Relaxed structures from a DFT study of an O vacancy near the interface of amorphous SiO2 on amorphous InGaZnO4

They can include metastable forms and reference structures, such as a clean host or a free molecule. Learned potentials proposed many of the starting structures, and made any amorphous part.

A periodic cell (Ga20In20O149Si35Zn20, charge +2), relaxed in r2SCAN:
244
Lattice="11 0 0 0 11 0 0 0 26.3236" pbc="T T T"
O 6.894 4.568 0.017
Si 9.336 10.11 0.089
O 4.721 10.308 0.132
O 7.642 10.006 0.188
O 9.807 0.576 0.428
O 6.74 1.924 0.432
Zn 8.867 2.163 0.515
Zn 0.473 5.832 0.528
O 1.581 7.5 0.507
O 4.655 3.776 0.59
Ga 6.283 0.182 0.713
O 2.139 2.529 0.716
O 2.054 10.423 0.802
In 5.428 5.836 0.922
O 9.575 6.054 0.996
O 6.681 7.5 1.142
O 10.032 9.075 1.159
Ga 0.937 8.794 1.848
Zn 3.022 3.916 1.923
In 8.668 7.617 1.89
O 9.111 3.266 2.096
In 1.856 1.036 2.165
O 1.104 4.79 2.162
O 6.048 10.876 2.494
Zn 4.583 9.469 2.617
O 4.307 5.478 2.672
Ga 10.733 3.668 2.806
O 2.7 8.524 2.827
O 10.977 7.544 3.073
O 0.711 10.313 3.14
O 6.061 2.934 3.226
O 3.481 0.007 3.302
Zn 7.895 2.485 3.303
O 0.498 2.102 3.378
O 3.182 2.621 3.424
Zn 3.685 7.073 3.719
O 8.195 8.64 3.657
Ga 5.55 4.601 3.782
Zn 0.852 5.98 3.821
Zn 7.397 10.365 3.838
O 7.005 5.735 3.86
In 5.008 1.297 3.962
Ga 2.233 9.905 4.137
O 8.554 0.913 4.212
O 5.139 8.338 4.205
O 10.385 4.591 4.446
In 10.629 0.673 4.661
Zn 6.847 7.522 4.81
In 10 8.26 4.771
O 2.421 6.229 4.941
Ga 2.529 2.278 5.119
In 8.443 5.039 5.222
O 6.17 0.027 5.268
O 1.734 0.634 5.392
O 4.762 4.693 5.453
O 7.306 3.311 5.722
O 2.661 9.101 5.708
O 8.618 7.034 5.819
O 10.629 9.903 5.787
O 4.235 1.979 5.895
Zn 5.029 9.446 5.9
O 0.232 7.089 6.126
O 1.818 3.619 6.244
Zn 10.833 3.678 6.247
In 7.842 1.304 6.326
O 10.046 1.906 6.338
Ga 3.12 5.026 6.256
Ga 1.949 7.594 6.49
Ga 5.624 3.608 6.718
O 6.195 8.048 6.844
O 9.455 4.877 7.205
In 1.92 10.548 7.234
O 3.173 6.494 7.415
O 8.142 10.544 7.402
Ga 10.025 6.718 7.486
O 4.255 10.226 7.55
Ga 4.454 1.056 7.617
Zn 9.987 9.899 7.624
O 6.055 1.97 7.664
O 6.462 5.022 7.748
O 3.877 3.958 7.868
Ga 7.494 8.865 7.862
Zn 5.308 6.706 7.989
O 2.691 1.298 8.18
O 1.614 8.661 8.204
Ga 8.053 4.195 8.328
O 9.197 8.174 8.293
Zn 10.263 1.701 8.357
Ga 2.278 3.052 8.406
O 0.262 0.038 8.501
O 8.391 2.363 8.489
O 0.464 3.286 8.751
O 0.382 6.19 8.788
In 2.31 7.015 9.414
Ga 6.722 1.736 9.453
O 4.404 7.641 9.496
O 6.813 9.2 9.554
In 4.738 9.674 9.642
O 4.979 0.818 9.704
Zn 4.65 4.16 9.716
Ga 10.752 4.731 9.678
O 8.901 4.916 9.869
Zn 0.897 9.636 9.973
O 6.468 3.557 10.066
O 3.018 3.059 10.221
O 3.501 5.599 10.622
O 2.831 10.121 10.695
O 7.566 0.771 10.77
O 6.541 6.468 10.85
In 8.243 9.825 10.875
O 10.267 10.286 10.878
In 3.168 1.139 10.952
Ga 7.416 4.955 11.018
O 1.408 7.977 11.157
Ga 4.839 6.764 11.329
O 0.507 4.939 11.37
O 9.738 2.397 11.49
Zn 2.368 4.267 11.556
Ga 10.632 0.822 11.875
O 1.311 1.54 12.006
O 4.742 8.501 12.067
In 7.787 2.26 12.183
O 5.702 2.34 12.405
Zn 10.457 3.802 12.613
In 0.474 6.759 12.572
O 7.67 4.312 12.698
In 2.763 9.027 12.701
O 7.635 9.281 12.809
O 3.605 0.902 13.066
O 4.644 5.607 13.12
O 9.88 10.962 13.427
O 2.471 4.145 13.485
O 2.341 6.85 13.489
O 10.349 8.289 13.53
Ga 5.765 9.07 13.543
Si 5.093 1.354 13.573
O 10.16 5.499 13.641
O 6.015 10.995 13.661
Zn 8.51 7.87 13.827
O 1.324 10.047 13.764
In 1.944 2.006 14.009
In 5.918 4.055 13.975
Si 3.222 5.554 13.958
O 10.864 2.639 14.126
Si 10.792 9.771 14.101
Zn 7.926 10.954 14.141
O 8.229 1.905 14.247
O 6.655 7.704 14.534
O 4.102 9.158 14.531
O 5.04 2.354 14.819
Si 9.55 2.45 15.062
Si 9.778 5.378 15.228
O 3.498 5.567 15.541
O 8.662 6.564 15.486
O 9.151 3.937 15.588
O 6.407 5.165 15.562
Si 6.996 6.608 15.717
O 10.275 9.821 15.661
O 2.122 1.957 15.981
O 0.094 5.642 16.1
Si 4.093 9.624 16.103
O 9.906 1.411 16.241
O 5.424 10.537 16.269
O 7.931 10.746 16.401
O 2.78 10.456 16.504
Si 9.564 10.888 16.665
Si 2.499 0.938 17.149
O 4.437 3.678 17.098
Si 3.613 5.043 17.08
O 6.674 7.248 17.148
O 4.287 8.393 17.113
Si 6.535 0.134 17.253
O 6.347 1.727 17.422
O 2.099 4.869 17.638
Si 0.599 5.467 17.632
O 3.819 1.348 18.015
Si 4.991 2.463 17.983
O 4.437 6.052 18.046
Si 5.271 7.424 17.954
O 1.287 0.844 18.21
O 9.958 10.649 18.19
O 0.588 6.962 18.256
O 10.581 4.506 18.447
O 6.535 10.439 18.706
Si 10.936 0.655 19.046
O 10.091 2.023 19.227
O 5.756 8.026 19.38
O 5.374 3.028 19.454
O 2.61 8.087 19.577
Si 10.346 3.533 19.726
Si 1.165 7.36 19.706
Si 5.891 9.568 19.915
O 4.356 9.944 20.288
O 3.137 3.993 20.416
O 0.269 0.017 20.475
O 1.345 6.001 20.549
O 0.177 8.381 20.478
O 0.668 3.486 20.644
Si 4.714 3.826 20.683
O 9.111 4.064 20.65
Si 3.341 8.811 20.84
O 5.289 5.336 20.865
Si 1.783 4.547 21.076
Si 0.62 9.7 21.329
O 6.73 9.778 21.265
O 4.051 7.643 21.726
O 2.195 9.571 21.687
O 4.947 3.006 22.054
Si 5.024 6.396 22.06
Si 8.824 3.962 22.241
O 6.476 6.978 22.421
O 7.538 3.039 22.526
O 1.934 4.69 22.675
O 10.85 9.789 22.724
O 8.898 8.048 22.833
Si 6.767 10.379 22.789
O 6.082 0.839 22.887
Si 6.113 2.437 23.008
O 10.173 3.436 22.963
O 8.55 5.417 22.959
O 8.351 10.617 23.091
Si 7.863 6.877 23.197
O 4.384 5.557 23.322
Si 9.443 9.476 23.401
Si 2.934 5.051 23.879
O 6.096 9.393 23.86
O 5.791 2.895 24.537
Si 10.574 3.458 24.533
O 2.377 6.34 24.715
O 0.735 2.365 24.8
O 2.982 3.697 24.79
O 7.596 6.909 24.813
O 9.691 9.427 24.991
O 2.983 0.923 25.144
O 10.905 4.944 25.149
O 2.849 9.091 25.067
O 9.126 3.194 25.268
Si 2.239 2.377 25.416
In 8.72 5.282 25.638
In 6.228 8.45 25.626
Si 2.776 7.575 25.688
Si 3.136 10.473 25.902
Si 5.959 3.236 26.104
O 4.333 7.294 26.171

A periodic cell (Ga20In20O149Si35Zn20, charge +2), relaxed in HSE06:
244
Lattice="11 0 0 0 11 0 0 0 26.3236" pbc="T T T"
O 6.89 4.56 0.034
O 4.749 10.33 0.037
Si 9.334 10.082 0.054
O 7.643 9.985 0.189
O 9.815 0.549 0.328
Zn 8.891 2.135 0.432
O 6.743 1.911 0.46
Zn 0.459 5.849 0.509
O 1.589 7.512 0.515
O 4.665 3.76 0.597
Ga 6.276 0.159 0.706
O 2.145 2.498 0.707
O 2.123 10.427 0.812
In 5.413 5.821 0.927
O 9.559 6.074 0.978
O 6.67 7.476 1.098
O 10.035 9.078 1.145
In 8.644 7.645 1.823
Zn 3.017 3.884 1.923
Ga 0.954 8.784 1.864
O 9.137 3.236 2.021
O 1.096 4.771 2.127
In 1.897 1.016 2.175
O 6.026 10.83 2.484
O 4.315 5.451 2.683
Zn 4.583 9.438 2.707
Ga 10.742 3.636 2.762
O 2.728 8.508 2.857
O 0.004 7.544 3.072
O 0.737 10.301 3.116
Zn 7.888 2.459 3.177
O 0.483 2.065 3.332
O 6.059 2.881 3.304
O 3.161 2.581 3.424
O 3.485 10.982 3.367
O 8.175 8.62 3.593
Ga 5.524 4.554 3.811
O 6.989 5.662 3.833
Zn 0.859 5.956 3.784
Zn 3.676 7.038 3.757
Zn 7.418 10.36 3.817
In 5.018 1.243 4.009
O 8.535 0.937 4.177
Ga 2.214 9.886 4.165
O 5.14 8.288 4.29
O 10.38 4.563 4.395
In 10.607 0.676 4.63
In 9.954 8.219 4.731
Zn 6.85 7.467 4.762
O 2.4 6.194 4.947
Ga 2.523 2.228 5.126
In 8.459 5.021 5.172
O 6.211 10.981 5.284
O 1.682 0.604 5.403
O 4.748 4.647 5.486
O 8.553 7.008 5.745
O 2.581 9.075 5.739
O 10.466 9.909 5.696
O 7.34 3.353 5.831
O 4.203 1.894 5.883
Zn 5.093 9.381 5.987
O 0.162 7.111 6.122
O 1.83 3.578 6.246
Zn 10.857 3.672 6.195
In 7.838 1.311 6.298
O 10.032 1.916 6.304
Ga 3.106 5.013 6.291
Ga 1.879 7.564 6.499
Ga 5.649 3.664 6.796
O 6.218 8.044 7.023
O 9.504 4.895 7.151
In 1.939 10.539 7.257
O 2.912 6.402 7.474
Ga 10.022 6.727 7.517
O 8.139 10.635 7.496
Ga 4.448 1.06 7.611
Zn 9.993 9.916 7.567
O 4.244 10.227 7.554
O 6.045 1.971 7.655
O 6.533 5.005 7.824
O 3.893 3.929 7.888
Ga 7.513 8.959 7.913
O 2.693 1.291 8.183
Ga 8.139 4.152 8.221
O 1.565 8.686 8.24
Zn 10.275 1.706 8.323
O 9.192 8.203 8.251
Ga 2.278 3.038 8.417
O 0.255 0.043 8.469
O 8.402 2.35 8.494
Zn 5.73 6.744 8.455
O 0.47 3.305 8.765
O 0.29 6.241 8.868
Ga 6.723 1.722 9.435
In 2.261 7.022 9.416
O 4.32 7.685 9.543
O 6.819 9.181 9.631
In 4.72 9.686 9.632
O 4.978 0.798 9.707
Ga 10.732 4.731 9.7
Zn 4.611 4.149 9.751
O 8.873 4.894 9.819
Zn 0.873 9.638 9.98
O 6.402 3.471 10.11
O 2.992 3.032 10.242
O 6.302 6.294 10.504
O 3.421 5.598 10.63
O 2.843 10.132 10.746
O 7.564 0.803 10.789
Ga 7.355 4.912 10.898
In 8.238 9.882 10.927
O 10.258 10.326 10.889
In 3.184 1.137 10.995
O 1.403 7.984 11.195
Ga 4.74 6.754 11.343
O 0.474 4.95 11.395
O 9.739 2.414 11.534
Zn 2.321 4.251 11.56
Ga 10.635 0.842 11.907
O 1.319 1.535 12.051
O 4.744 8.45 12.129
In 7.78 2.317 12.165
O 5.721 2.35 12.457
O 7.609 4.394 12.617
In 0.472 6.766 12.595
Zn 10.457 3.817 12.653
In 2.758 9.022 12.711
O 7.628 9.28 12.833
O 3.619 0.947 13.099
O 4.636 5.605 13.103
O 9.887 10.965 13.448
O 2.48 4.137 13.491
O 2.336 6.835 13.507
O 10.351 8.299 13.547
Si 5.108 1.368 13.616
Ga 5.764 9.073 13.581
O 6.014 0 13.692
O 10.154 5.516 13.669
O 1.33 10.03 13.79
Zn 8.522 7.905 13.89
In 1.952 2.018 14.037
In 5.919 4.067 13.964
Si 3.221 5.544 13.961
Si 10.798 9.776 14.12
O 8.248 1.945 14.224
O 10.879 2.656 14.162
Zn 7.925 10.993 14.158
O 6.667 7.724 14.583
O 4.099 9.175 14.551
O 5.072 2.376 14.851
Si 9.553 2.463 15.073
Si 9.78 5.386 15.252
O 6.425 5.17 15.537
O 3.522 5.54 15.537
O 8.67 6.571 15.519
O 9.155 3.945 15.605
Si 7.006 6.605 15.741
O 10.264 9.825 15.673
O 2.127 1.921 15.998
O 0.096 5.649 16.117
Si 4.097 9.622 16.124
O 9.889 1.413 16.244
O 5.417 10.546 16.293
O 7.924 10.758 16.412
O 2.784 10.433 16.551
Si 9.555 10.893 16.675
O 4.44 3.674 17.13
Si 3.618 5.036 17.083
O 4.315 8.381 17.111
Si 2.5 0.919 17.177
O 6.683 7.207 17.183
Si 6.532 0.135 17.274
O 6.341 1.722 17.46
O 2.101 4.868 17.628
Si 0.604 5.465 17.643
O 3.813 1.345 18.039
Si 4.984 2.456 18.012
O 4.426 6.051 18.048
Si 5.277 7.41 17.968
O 1.288 0.823 18.234
O 9.953 10.65 18.195
O 0.595 6.954 18.272
O 10.587 4.5 18.448
O 6.544 10.423 18.713
Si 10.933 0.642 19.059
O 10.102 2.015 19.228
O 5.755 8.02 19.389
O 5.362 3.013 19.483
O 2.611 8.096 19.58
Si 10.341 3.526 19.722
Si 1.179 7.352 19.715
Si 5.896 9.56 19.921
O 4.365 9.94 20.297
O 3.121 3.939 20.464
O 1.383 5.992 20.545
O 0.189 8.361 20.494
O 0.247 10.995 20.487
O 9.091 4.041 20.628
O 0.65 3.495 20.652
Si 4.7 3.803 20.714
Si 3.342 8.815 20.843
O 5.249 5.322 20.872
Si 1.774 4.536 21.094
Si 0.621 9.685 21.337
O 6.741 9.78 21.26
O 4.04 7.643 21.727
O 2.198 9.581 21.684
O 4.96 2.993 22.082
Si 4.999 6.388 22.061
Si 8.817 3.952 22.22
O 6.454 6.957 22.415
O 7.547 3.017 22.525
O 1.906 4.697 22.692
O 10.857 9.753 22.735
O 8.88 8.029 22.794
Si 6.785 10.367 22.785
O 6.1 0.823 22.904
O 10.174 3.447 22.937
O 8.534 5.409 22.908
Si 6.13 2.419 23.023
O 8.369 10.601 23.078
Si 7.851 6.858 23.168
O 4.354 5.56 23.322
Si 9.438 9.439 23.385
O 6.126 9.367 23.842
Si 2.912 5.053 23.889
Si 10.566 3.487 24.506
O 5.82 2.874 24.554
O 2.364 6.338 24.733
O 0.719 2.396 24.8
O 2.971 3.698 24.795
O 7.594 6.883 24.784
O 9.659 9.353 24.974
O 2.951 0.919 25.108
O 10.877 4.968 25.128
O 2.848 9.088 25.061
O 9.114 3.222 25.227
Si 2.225 2.372 25.408
In 8.703 5.283 25.64
In 6.218 8.431 25.601
Si 2.776 7.58 25.691
Si 3.153 10.48 25.875
Si 5.969 3.222 26.119
O 4.329 7.282 26.167

A periodic cell (Ga20In20O149Si35Zn20, charge +2), relaxed in HSE06:
244
Lattice="11 0 0 0 11 0 0 0 26.3236" pbc="T T T"
O 6.885 4.579 0.027
Si 9.325 10.1 0.058
O 4.723 10.346 0.076
O 7.633 10.002 0.182
O 9.8 0.567 0.345
O 6.735 1.931 0.439
Zn 8.88 2.159 0.452
Zn 0.458 5.862 0.525
O 1.589 7.521 0.511
O 4.657 3.784 0.587
Ga 6.27 0.183 0.695
O 2.141 2.521 0.709
O 2.084 10.44 0.804
In 5.411 5.841 0.914
O 9.559 6.084 0.997
O 6.687 7.485 1.096
O 10.026 9.091 1.145
Zn 3.019 3.907 1.921
In 8.652 7.654 1.857
Ga 0.95 8.806 1.855
O 9.136 3.248 2.047
O 1.095 4.791 2.149
In 1.875 1.037 2.167
O 6.035 10.876 2.476
O 4.322 5.482 2.674
Zn 4.578 9.48 2.659
Ga 10.738 3.659 2.787
O 2.71 8.536 2.842
O 10.998 7.56 3.073
O 0.725 10.325 3.12
Zn 7.896 2.476 3.223
O 3.479 0.016 3.334
O 6.066 2.928 3.272
O 0.492 2.09 3.353
O 3.174 2.613 3.422
O 8.192 8.646 3.628
Zn 3.682 7.076 3.733
Ga 5.541 4.596 3.798
Zn 0.853 5.978 3.808
Zn 7.407 10.383 3.814
O 6.996 5.716 3.873
In 5.007 1.296 3.974
Ga 2.219 9.914 4.148
O 8.55 0.939 4.194
O 5.141 8.336 4.228
O 10.372 4.582 4.421
In 10.618 0.687 4.646
In 9.99 8.247 4.748
Zn 6.857 7.518 4.794
O 2.415 6.229 4.949
Ga 2.525 2.266 5.12
In 8.45 5.04 5.206
O 6.186 0.04 5.255
O 1.707 0.634 5.396
O 4.749 4.675 5.468
O 2.626 9.113 5.72
O 10.568 9.912 5.728
O 7.319 3.345 5.788
O 8.618 7.027 5.778
O 4.219 1.954 5.887
Zn 5.066 9.462 5.914
O 0.226 7.115 6.13
O 1.813 3.621 6.214
Zn 10.835 3.68 6.228
In 7.838 1.321 6.311
O 10.034 1.913 6.323
Ga 3.107 5.02 6.266
Ga 1.945 7.596 6.497
Ga 5.631 3.633 6.747
O 6.213 8.069 6.868
O 9.462 4.897 7.19
In 1.922 10.553 7.24
O 3.158 6.493 7.422
O 8.131 10.576 7.404
Ga 10.032 6.729 7.486
O 4.258 10.238 7.548
Ga 4.444 1.068 7.612
Zn 9.977 9.914 7.575
O 6.036 1.985 7.67
O 6.447 5.031 7.79
O 3.849 3.952 7.877
Ga 7.499 8.899 7.881
Zn 5.316 6.734 8.004
O 2.686 1.298 8.169
O 1.624 8.672 8.218
Zn 10.258 1.709 8.343
Ga 8.064 4.2 8.293
O 9.196 8.188 8.259
Ga 2.274 3.038 8.439
O 0.252 0.033 8.476
O 8.38 2.375 8.483
O 0.465 3.298 8.754
O 0.378 6.205 8.797
In 2.31 7.029 9.418
Ga 6.715 1.751 9.453
O 4.396 7.664 9.508
O 6.816 9.23 9.571
In 4.733 9.691 9.628
O 4.973 0.82 9.712
Zn 4.636 4.153 9.72
Ga 10.748 4.743 9.679
O 8.895 4.908 9.849
Zn 0.888 9.639 9.979
O 6.447 3.551 10.082
O 3.01 3.04 10.244
O 3.501 5.61 10.615
O 2.847 10.126 10.719
O 7.572 0.799 10.769
O 6.532 6.46 10.854
In 8.231 9.861 10.899
O 10.256 10.3 10.879
In 3.19 1.134 10.997
Ga 7.407 4.948 10.992
O 1.414 7.968 11.17
Ga 4.837 6.769 11.328
O 0.502 4.949 11.371
O 9.756 2.386 11.519
Zn 2.368 4.285 11.555
Ga 10.645 0.813 11.901
O 1.328 1.507 12.043
O 4.734 8.479 12.103
In 7.805 2.27 12.187
O 5.732 2.337 12.421
Zn 10.474 3.8 12.627
In 0.481 6.756 12.586
O 7.672 4.316 12.675
In 2.764 9.003 12.707
O 7.63 9.287 12.815
O 3.626 0.949 13.095
O 4.641 5.586 13.121
O 9.897 10.944 13.44
O 2.473 4.138 13.485
O 2.345 6.83 13.493
O 10.343 8.276 13.527
Si 5.122 1.37 13.594
Ga 5.766 9.073 13.56
O 10.177 5.493 13.656
O 6.02 10.999 13.681
Zn 8.506 7.869 13.827
O 1.33 9.991 13.782
In 1.959 2.023 14.026
In 5.942 4.07 13.965
Si 3.227 5.539 13.964
O 10.884 2.639 14.144
Si 10.796 9.748 14.111
O 8.261 1.902 14.238
Zn 7.931 10.959 14.165
O 4.111 9.167 14.545
O 6.671 7.72 14.562
O 5.095 2.377 14.829
Si 9.568 2.443 15.068
Si 9.787 5.37 15.237
O 6.415 5.177 15.548
O 3.501 5.55 15.544
O 8.672 6.554 15.486
O 9.166 3.927 15.593
Si 7.012 6.609 15.727
O 10.262 9.803 15.665
O 2.139 1.922 15.987
O 0.096 5.641 16.113
Si 4.109 9.62 16.116
O 9.917 1.395 16.239
O 5.429 10.545 16.287
O 7.934 10.756 16.416
O 2.794 10.434 16.537
Si 9.568 10.878 16.669
O 4.432 3.674 17.118
Si 3.619 5.044 17.085
O 4.323 8.384 17.11
Si 2.509 0.918 17.165
O 6.699 7.227 17.167
Si 6.539 0.139 17.27
O 6.346 1.728 17.45
O 2.105 4.885 17.642
Si 0.601 5.467 17.64
O 3.821 1.343 18.029
Si 4.987 2.46 18
O 4.448 6.052 18.041
Si 5.293 7.415 17.958
O 1.298 0.822 18.223
O 9.969 10.638 18.19
O 0.574 6.957 18.269
O 10.592 4.494 18.446
O 6.543 10.435 18.715
Si 10.945 0.639 19.049
O 10.11 2.01 19.22
O 5.769 8.024 19.382
O 5.361 3.023 19.471
O 2.596 8.092 19.574
Si 10.349 3.519 19.718
Si 1.16 7.355 19.712
Si 5.892 9.565 19.916
O 4.355 9.934 20.28
O 0.261 0.001 20.48
O 3.127 3.97 20.456
O 1.358 5.996 20.545
O 0.177 8.368 20.494
O 9.098 4.032 20.623
O 0.657 3.49 20.651
Si 4.705 3.816 20.702
Si 3.335 8.811 20.832
O 5.27 5.328 20.869
Si 1.772 4.545 21.09
Si 0.62 9.69 21.335
O 6.724 9.79 21.264
O 4.039 7.64 21.713
O 2.196 9.573 21.683
O 4.958 2.999 22.067
Si 5.005 6.394 22.055
Si 8.818 3.96 22.215
O 6.451 6.977 22.421
O 7.546 3.03 22.525
O 1.905 4.707 22.687
O 10.854 9.771 22.732
O 8.88 8.046 22.796
Si 6.777 10.382 22.785
O 6.095 0.839 22.907
O 10.17 3.46 22.946
O 8.537 5.425 22.884
Si 6.126 2.435 23.017
O 8.362 10.614 23.073
Si 7.856 6.869 23.161
O 4.357 5.564 23.313
Si 9.436 9.458 23.383
Si 2.914 5.063 23.882
O 6.117 9.391 23.853
O 5.807 2.902 24.542
Si 10.561 3.503 24.514
O 2.372 6.351 24.727
O 0.713 2.41 24.807
O 2.967 3.709 24.791
O 7.604 6.891 24.778
O 9.656 9.38 24.974
O 2.944 0.933 25.116
O 10.875 4.984 25.137
O 2.842 9.104 25.062
O 9.112 3.24 25.241
Si 2.22 2.388 25.409
In 6.239 8.438 25.599
In 8.706 5.302 25.655
Si 2.776 7.593 25.686
Si 3.136 10.493 25.883
Si 5.961 3.244 26.107
O 4.332 7.304 26.163

A periodic cell (Ga20In20O149Si35Zn20, charge +1, net moment 1 μB), relaxed in HSE06:
244
Lattice="11 0 0 0 11 0 0 0 26.3236" pbc="T T T"
O 6.859 4.563 0.027
Si 9.299 10.098 0.086
O 4.71 10.326 0.086
O 7.607 9.98 0.18
O 9.738 0.569 0.411
O 6.697 1.913 0.432
O 1.558 7.5 0.53
Zn 8.828 2.17 0.587
O 4.626 3.782 0.581
Zn 0.434 5.828 0.58
Ga 6.256 0.169 0.714
O 2.139 2.515 0.732
O 2.07 10.441 0.824
In 5.387 5.821 0.925
O 9.533 6.064 1.023
O 6.664 7.464 1.12
O 9.995 9.071 1.162
In 8.631 7.63 1.892
Ga 0.929 8.777 1.889
Zn 3.001 3.894 1.966
In 1.875 1.033 2.197
O 9.066 3.242 2.18
O 1.056 4.768 2.202
O 6.043 10.83 2.487
O 4.321 5.454 2.693
Zn 4.59 9.441 2.683
O 2.703 8.508 2.844
Ga 10.69 3.651 2.872
O 10.977 7.538 3.101
O 0.723 10.299 3.143
O 6.005 2.896 3.216
O 3.489 10.984 3.339
O 0.461 2.064 3.355
O 3.139 2.574 3.441
Zn 7.861 2.532 3.463
Zn 3.663 7.042 3.746
O 8.173 8.596 3.671
Ga 5.554 4.565 3.811
Zn 7.408 10.351 3.844
Zn 0.82 5.954 3.876
In 5.014 1.259 3.997
O 7.017 5.671 3.956
O 5.13 8.283 4.237
Ga 2.229 9.887 4.153
O 8.554 0.887 4.257
O 10.349 4.582 4.507
In 10.634 0.66 4.663
Zn 6.841 7.466 4.832
In 9.975 8.213 4.79
O 2.414 6.201 4.966
Ga 2.531 2.253 5.159
O 6.165 10.971 5.264
O 1.728 0.607 5.409
In 8.414 5.003 5.394
O 4.763 4.635 5.477
O 7.304 3.231 5.628
O 2.612 9.076 5.721
O 10.513 9.896 5.755
O 4.231 1.934 5.904
O 8.618 7.011 5.869
Zn 5.056 9.406 5.921
O 1.846 3.617 6.239
O 0.216 7.081 6.153
O 10.104 1.911 6.322
Zn 10.858 3.705 6.312
Ga 3.137 5.002 6.289
In 7.923 1.293 6.358
Ga 1.936 7.567 6.517
Ga 5.653 3.57 6.742
O 6.205 8.009 6.889
O 9.441 4.843 7.338
In 1.969 10.54 7.254
O 3.145 6.464 7.435
Ga 10.013 6.687 7.521
O 4.241 10.195 7.539
O 8.114 10.554 7.507
Ga 4.483 1.019 7.617
O 6.107 1.891 7.6
Zn 9.992 9.901 7.623
O 6.527 4.963 7.729
O 3.966 3.959 7.926
Ga 7.508 8.837 7.881
Zn 5.363 6.647 8.076
O 2.74 1.301 8.209
O 1.632 8.662 8.222
Zn 10.37 1.727 8.342
O 9.211 8.172 8.306
O 8.479 2.297 8.444
O 0.302 0.027 8.459
Ga 2.417 3.06 8.53
Ga 7.96 4.111 8.633
O 0.584 3.304 8.808
O 0.381 6.209 8.808
Ga 6.798 1.547 9.358
In 2.293 7.008 9.421
O 4.381 7.633 9.504
O 6.83 9.092 9.593
In 4.747 9.629 9.634
O 5.04 0.721 9.662
Ga 10.781 4.739 9.687
Zn 4.903 4.207 9.848
O 6.664 3.324 9.971
O 8.94 4.985 10
Zn 0.934 9.644 9.989
O 3.207 3.044 10.296
O 3.393 5.626 10.633
O 6.179 5.924 10.558
O 2.889 10.124 10.743
O 7.623 0.758 10.797
In 8.299 9.833 10.81
O 10.296 10.338 10.822
In 3.243 1.125 10.997
O 1.422 7.996 11.169
Ga 7.806 5.73 11.343
Ga 4.746 6.719 11.348
O 9.778 2.462 11.427
O 0.545 4.955 11.372
Zn 2.39 4.244 11.559
Ga 10.632 0.874 11.837
In 7.745 2.585 11.845
O 1.34 1.53 11.993
O 4.758 8.436 12.093
O 5.73 2.417 12.389
Zn 10.521 3.807 12.609
In 0.475 6.772 12.561
O 7.661 4.509 12.702
In 2.767 8.988 12.717
O 7.613 9.316 12.71
O 3.646 1.012 13.094
O 4.627 5.607 13.122
O 9.926 10.968 13.362
O 2.471 4.144 13.496
O 2.333 6.844 13.495
Zn 8.461 7.731 13.507
O 10.313 8.285 13.476
Ga 5.78 9.108 13.539
O 6.007 0.026 13.634
Si 5.158 1.429 13.566
O 10.229 5.484 13.658
Zn 7.955 0.08 13.766
O 1.319 9.977 13.775
In 1.948 2.026 14
O 8.256 1.994 14.008
In 5.985 4.111 13.979
Si 3.211 5.549 13.962
O 10.885 2.63 14.105
Si 10.77 9.747 14.069
O 6.695 7.726 14.464
O 4.115 9.196 14.524
O 5.161 2.408 14.823
Si 9.51 2.449 14.954
Si 9.773 5.37 15.22
O 8.677 6.564 15.446
O 9.129 3.925 15.527
O 3.476 5.572 15.543
O 6.382 5.251 15.564
O 10.222 9.826 15.609
Si 7.033 6.671 15.681
O 2.152 1.959 15.962
O 9.811 1.404 16.141
O 0.066 5.602 16.135
Si 4.088 9.655 16.097
O 5.394 10.584 16.289
O 2.766 10.463 16.513
O 7.893 10.738 16.488
Si 9.51 10.888 16.614
Si 2.501 0.952 17.142
O 4.421 3.695 17.115
Si 3.617 5.07 17.079
O 6.69 7.337 17.1
O 4.278 8.414 17.095
Si 6.516 0.158 17.277
O 6.335 1.754 17.451
O 2.109 4.916 17.661
Si 0.586 5.45 17.653
Si 5.289 7.458 17.913
O 3.81 1.363 18.018
Si 4.977 2.478 17.991
O 4.472 6.079 18.012
O 9.996 10.658 18.119
O 1.293 0.892 18.204
O 0.53 6.941 18.284
O 10.6 4.469 18.481
O 6.459 10.489 18.744
Si 10.94 0.641 19.011
O 10.086 1.994 19.24
O 5.749 8.046 19.354
O 5.337 3.036 19.47
O 2.555 8.058 19.599
Si 10.34 3.496 19.748
Si 1.113 7.332 19.728
Si 5.842 9.577 19.919
O 4.302 9.915 20.303
O 0.272 10.971 20.427
O 3.106 3.984 20.466
O 0.129 8.345 20.509
O 1.298 5.972 20.564
O 0.643 3.454 20.692
Si 4.684 3.817 20.706
O 9.096 4.016 20.663
O 5.259 5.323 20.887
Si 3.295 8.782 20.851
Si 1.745 4.532 21.109
Si 0.583 9.679 21.324
O 6.673 9.777 21.276
O 4.02 7.623 21.729
O 2.151 9.534 21.705
O 4.933 2.988 22.065
Si 4.992 6.382 22.076
Si 8.8 3.943 22.252
O 6.439 6.961 22.446
O 7.517 3.021 22.544
O 1.888 4.705 22.703
O 10.8 9.806 22.707
O 8.867 8.039 22.835
Si 6.727 10.364 22.798
O 6.053 0.827 22.915
O 8.523 5.412 22.919
Si 6.092 2.424 23.025
O 10.13 3.427 23.007
O 8.31 10.601 23.09
Si 7.841 6.859 23.193
O 4.341 5.551 23.333
Si 9.407 9.469 23.399
Si 2.894 5.054 23.901
O 6.073 9.371 23.867
O 5.768 2.895 24.545
Si 10.534 3.467 24.576
O 2.353 6.342 24.742
O 0.698 2.381 24.842
O 2.942 3.695 24.799
O 7.587 6.884 24.808
O 9.664 9.422 24.985
O 2.937 0.923 25.135
O 2.815 9.092 25.088
O 10.859 4.957 25.175
O 9.102 3.207 25.33
Si 2.209 2.375 25.435
In 6.209 8.431 25.626
In 8.687 5.283 25.68
Si 2.749 7.58 25.711
Si 3.12 10.482 25.906
Si 5.93 3.229 26.113
O 4.306 7.292 26.185
